Relaxed structures: Pbcn V2C(110) on Fm-3m Ag(110)

1 cell of V2C(110) on 3 of Ag(110), with [001] along [1-1-2]; the film is strained by +0.1% and −3.0% in the plane and +1.1% along its normal. The learned potential PET-MAD placed the film on the substrate, for up to three pairs of terminations. DFT then relaxed up to 6 Å on each side of the interface, with the rest of the substrate held and the rest of the film rigid, and the same atoms of each slab alone.

The interface (24 Ag, 16 C and 32 V atoms), relaxed in r2SCAN+rVV10:
72
Lattice="2.8869 4.0827 0 -5.7737 4.0827 0 0 0 38.4" pbc="T T F"
Ag -1.443 2.042 6.925
Ag 1.444 2.042 6.925
Ag -1.443 6.125 6.925
Ag -5.771 4.084 8.248
Ag -2.884 4.084 8.248
Ag 0.003 4.084 8.248
Ag -1.439 2.042 9.748
Ag -4.326 6.125 9.748
Ag -1.439 6.125 9.748
Ag 0.001 0.001 11.171
Ag -2.886 4.083 11.171
Ag 0.001 4.083 11.171
Ag -1.461 2.021 12.586
Ag -4.337 6.1 12.596
Ag -1.473 6.146 12.678
Ag -0.056 4.05 13.963
Ag -2.873 4.053 14.052
Ag 2.818 4.078 14.11
Ag -1.678 2.004 15.442
Ag -4.178 5.944 15.416
Ag -1.524 6.591 16.058
Ag 0.144 3.721 16.637
Ag -0.171 0.57 17.21
Ag -2.475 4.209 17.169
V -3.928 6.23 18.246
V 0.054 5.769 18.35
V -0.485 2.747 19.09
V -4.369 3.414 19.076
V 1.804 4.251 19.834
C -0.144 4.523 19.887
V -2.104 4.82 19.852
C -2.997 6.584 19.923
C -0.681 1.874 20.849
C -3.596 3.906 20.843
V -2.634 2.166 20.862
V -4.492 5.648 20.863
V -0.345 3.673 21.712
V -2.271 7.081 21.722
V -0.813 0.909 22.608
V -2.711 4.353 22.608
V 1.445 2.339 23.463
C 0.525 4.073 23.505
V -0.419 5.825 23.463
C -2.363 6.112 23.511
C -0.032 1.402 24.407
C -2.919 3.452 24.4
V -0.962 3.136 24.458
V -4.862 3.742 24.465
V 1.306 4.584 25.296
V -2.571 5.198 25.3
V 0.844 1.864 26.193
V -3.04 2.481 26.197
V -0.778 3.926 27.038
V -2.649 7.405 27.032
C 1.181 3.609 27.073
C -1.695 5.663 27.072
C 0.641 0.927 27.978
V -1.312 1.224 28.02
C -2.234 2.983 27.984
V -3.167 4.727 28.017
V 0.976 2.675 28.855
V -0.888 6.169 28.855
V -1.414 3.443 29.808
V -5.291 4.083 29.806
V 0.884 4.834 30.524
V -2.95 5.535 30.524
C 1.851 3.14 30.705
C -1.031 5.188 30.705
V 0.367 2.098 31.41
V -3.43 2.853 31.412
C -1.566 2.363 31.505
C -4.323 4.585 31.505

The strained slab of Pbcn V2C(110) alone (16 C and 32 V atoms), relaxed in r2SCAN+rVV10:
48
Lattice="2.8869 4.0827 0 -5.7737 4.0827 0 0 0 26.88" pbc="T T F"
V 0.102 5.651 6.846
V -4.292 5.905 6.887
V -0.54 2.734 7.629
V -4.279 3.379 7.608
V 1.823 4.257 8.256
V -2.113 4.818 8.258
C -3.006 6.577 8.257
C -0.139 4.495 8.402
C -3.581 3.877 9.343
V -4.495 5.632 9.296
C -0.687 1.849 9.363
V -2.646 2.123 9.366
V -0.359 3.652 10.214
V -2.318 7.032 10.174
V -0.823 0.877 11.098
V -2.728 4.333 11.089
V -0.433 5.805 11.944
V 1.436 2.316 11.953
C 0.514 4.051 11.996
C -2.372 6.097 11.982
C -0.043 1.38 12.889
V -0.973 3.113 12.941
C -2.93 3.429 12.882
V -4.873 3.719 12.948
V 1.294 4.561 13.778
V -2.582 5.175 13.782
V 0.832 1.841 14.676
V -3.051 2.458 14.679
V -0.79 3.904 15.521
V -2.661 7.382 15.514
C 1.17 3.587 15.555
C -1.706 5.64 15.554
C 0.63 0.904 16.46
V -1.324 1.201 16.502
C -2.246 2.96 16.466
V -3.178 4.704 16.499
V 0.964 2.652 17.337
V -0.899 6.147 17.337
V -1.426 3.421 18.291
V -5.302 4.06 18.288
V 0.873 4.811 19.006
V -2.962 5.512 19.006
C 1.839 3.117 19.188
C -1.042 5.166 19.187
V 0.355 2.075 19.892
V -3.442 2.83 19.894
C -1.577 2.34 19.987
C -4.334 4.563 19.988

The interface (24 Ag, 16 C and 32 V atoms), relaxed in r2SCAN+rVV10:
72
Lattice="2.8869 4.0827 0 -5.7737 4.0827 0 0 0 38.4" pbc="T T F"
Ag -1.443 2.042 6.9
Ag 1.444 2.042 6.9
Ag -1.443 6.125 6.9
Ag -5.771 4.084 8.223
Ag -2.884 4.084 8.223
Ag 0.003 4.084 8.223
Ag -1.439 2.042 9.723
Ag -4.326 6.125 9.723
Ag -1.439 6.125 9.723
Ag 0.001 0.001 11.146
Ag -2.886 4.083 11.146
Ag 0.001 4.083 11.146
Ag -1.436 2.029 12.585
Ag -4.311 6.117 12.601
Ag -1.428 6.12 12.576
Ag 0.034 4.047 14.011
Ag -5.727 4.058 14.045
Ag -2.866 4.079 14.013
Ag -1.413 6.065 15.439
Ag -1.345 2.003 15.455
Ag -4.294 6.099 15.563
Ag -2.831 3.934 16.821
Ag 0.097 4.162 16.841
Ag -2.764 8.057 16.924
V -1.034 1.894 18.337
V -1.461 6.026 18.407
C -0.431 3.61 19.021
C -3.27 5.485 19.016
V 1.504 3.15 19.115
V -2.358 3.784 19.474
C -0.967 0.802 20.015
V -4.78 4.598 19.96
C -3.948 2.824 20.132
V -0.018 5.167 20.21
V -0.571 2.539 20.949
V -2.62 6.005 20.979
V 1.756 3.918 21.832
V -3.086 3.285 21.901
V -0.776 4.733 22.707
V -4.678 5.346 22.713
C 0.193 3.003 22.754
C -2.716 5.045 22.766
C -0.376 0.319 23.659
V -1.306 2.053 23.71
C -3.263 2.369 23.652
V -2.318 6.741 23.718
V 0.962 3.501 24.548
V -2.914 4.115 24.552
V 0.5 0.781 25.445
V -0.496 5.48 25.449
C 0.845 2.528 26.343
V -1.114 2.841 26.288
C -2.042 4.573 26.34
V -2.987 6.318 26.28
C -2.585 1.89 27.231
C -5.47 3.937 27.226
V -3.51 3.628 27.267
V 1.245 4.227 27.27
V 0.656 1.607 28.119
V -1.239 5.06 28.117
V -1.773 2.321 29.022
V -2.716 7.11 29.019
C -1.407 4.106 29.858
C -4.276 6.17 29.859
V 0.533 3.804 29.961
V -3.346 4.441 29.967
V -0.023 1.102 30.705
V -0.985 5.867 30.71
C -1.953 1.391 31.005
C -4.79 3.505 31.003
V -1.554 3.165 31.533
V -3.45 6.634 31.534

The strained slab of Pbcn V2C(110) alone (16 C and 32 V atoms), relaxed in r2SCAN+rVV10:
48
Lattice="2.8869 4.0827 0 -5.7737 4.0827 0 0 0 26.88" pbc="T T F"
V -0.624 1.616 6.891
V -1.651 6.286 6.891
C -0.291 3.426 7.355
C -3.247 5.37 7.355
V 1.624 3.039 7.736
V -2.244 3.693 7.737
V -4.698 4.522 8.483
V 0.024 5.077 8.482
C -0.898 0.725 8.572
C -3.792 2.759 8.571
V -0.542 2.53 9.398
V -2.488 5.906 9.4
V -2.984 3.244 10.309
V 1.803 3.887 10.312
V -0.688 4.716 11.141
V -4.595 5.314 11.145
C 0.254 2.966 11.2
C -2.632 5.006 11.203
C -0.294 0.289 12.1
C -3.181 2.338 12.093
V -1.224 2.022 12.151
V -2.237 6.711 12.159
V 1.043 3.471 12.989
V -2.833 4.085 12.993
V -5.192 4.833 13.886
V -0.415 5.45 13.89
V -1.032 2.81 14.729
V -2.906 6.288 14.721
C 0.926 2.497 14.784
C -1.961 4.543 14.781
C -2.504 1.86 15.672
V -3.429 3.598 15.708
C -5.389 3.907 15.667
V 1.326 4.197 15.711
V 0.738 1.577 16.56
V -1.158 5.029 16.558
V -1.691 2.291 17.463
V -2.635 7.08 17.46
C -1.326 4.075 18.299
C -4.195 6.14 18.3
V 0.614 3.774 18.402
V -3.265 4.411 18.408
V 0.058 1.072 19.146
V -0.904 5.837 19.151
C -1.872 1.361 19.446
C -4.709 3.475 19.445
V -1.473 3.135 19.974
V -3.368 6.604 19.975

The interface (24 Ag, 16 C and 32 V atoms), relaxed in r2SCAN+rVV10:
72
Lattice="2.8869 4.0827 0 -5.7737 4.0827 0 0 0 38.4" pbc="T T F"
Ag -1.443 2.042 6.811
Ag 1.444 2.042 6.811
Ag -1.443 6.125 6.811
Ag -5.771 4.084 8.134
Ag -2.884 4.084 8.134
Ag 0.003 4.084 8.134
Ag -1.439 2.042 9.634
Ag -4.326 6.125 9.634
Ag -1.439 6.125 9.634
Ag 0.001 0.001 11.057
Ag -2.886 4.083 11.057
Ag 0.001 4.083 11.057
Ag -1.452 2.039 12.469
Ag -4.32 6.095 12.514
Ag -1.454 6.158 12.544
Ag -0.018 4.062 13.828
Ag -2.867 4.115 14.022
Ag 2.859 4.083 13.974
Ag -1.542 2.025 15.362
Ag -4.316 6.089 15.414
Ag -1.445 6.215 15.511
Ag -0.069 3.99 16.497
Ag -0.035 0.122 16.85
Ag -2.896 4.211 17.07
C -2.533 6.181 18.429
V 1.277 2.296 18.495
V -0.621 5.739 18.545
C 0.291 3.975 18.59
C -0.21 1.332 19.292
C -3.079 3.38 19.321
V -1.144 3.024 19.495
V -4.994 3.706 19.465
V -2.706 5.111 20.203
V 1.218 4.501 20.254
V 0.745 1.754 21.154
V -3.181 2.36 21.163
C 1.06 3.502 22.046
V -0.915 3.802 21.999
C -1.836 5.54 22.027
V -2.761 7.306 22.001
C 0.499 0.843 22.945
C -2.392 2.876 22.949
V -1.445 1.125 22.999
V -3.308 4.614 22.991
V 0.851 2.583 23.841
V -1.046 6.052 23.837
V -1.508 3.332 24.735
V -5.392 3.949 24.738
C 1.723 3.042 25.629
V 0.778 4.787 25.569
C -1.164 5.078 25.632
V -3.122 5.392 25.578
V 0.255 2.095 26.55
C -1.705 2.399 26.519
C -4.587 4.443 26.523
V -3.648 2.695 26.554
V -1.376 4.152 27.402
V -3.25 7.637 27.398
V -1.799 1.451 28.319
V -3.727 4.851 28.318
C -0.491 4.616 29.129
V -1.433 6.367 29.15
C -3.387 6.645 29.125
V 0.422 2.865 29.158
V -0.134 0.143 30.226
C -1.047 1.934 30.199
V -1.94 3.715 30.221
C -3.932 3.976 30.187
V 0.258 5.084 30.873
V -3.572 5.774 30.872
V 0.189 2.65 31.599
V -1.313 6.678 31.605

The strained slab of Pbcn V2C(110) alone (16 C and 32 V atoms), relaxed in r2SCAN+rVV10:
48
Lattice="2.8869 4.0827 0 -5.7737 4.0827 0 0 0 26.88" pbc="T T F"
C 0.195 3.941 6.877
C -2.525 6.219 6.875
V 1.339 2.367 7.024
V -0.66 5.664 7.022
C -0.183 1.313 7.682
C -3.06 3.366 7.681
V -1.139 2.992 7.857
V -4.962 3.71 7.856
V 1.206 4.45 8.537
V -2.666 5.095 8.535
V 0.73 1.783 9.531
V -3.198 2.35 9.53
C 1.054 3.527 10.411
V -0.927 3.799 10.37
C -1.85 5.544 10.406
V -2.767 7.323 10.366
C 0.486 0.854 11.316
C -2.408 2.887 11.318
V -1.457 1.135 11.367
V -3.318 4.626 11.363
V 0.84 2.595 12.214
V -1.058 6.064 12.21
V -1.52 3.344 13.108
V -5.403 3.96 13.111
V 0.767 4.798 13.942
C 1.712 3.053 14.002
C -1.175 5.09 14.005
V -3.133 5.403 13.95
V 0.244 2.107 14.923
C -1.716 2.411 14.892
V -3.659 2.707 14.927
C -4.598 4.455 14.896
V 2.513 3.566 15.771
V -1.388 4.164 15.775
V -1.81 1.463 16.692
V -3.738 4.862 16.691
V 0.411 2.876 17.53
C -0.502 4.627 17.502
V -1.444 6.379 17.523
C -3.398 6.657 17.498
V -0.145 0.155 18.599
C -1.058 1.946 18.572
V -1.951 3.727 18.594
C -3.944 3.988 18.56
V 0.247 5.096 19.246
V -3.583 5.786 19.245
V 0.178 2.662 19.972
V -1.324 6.689 19.978
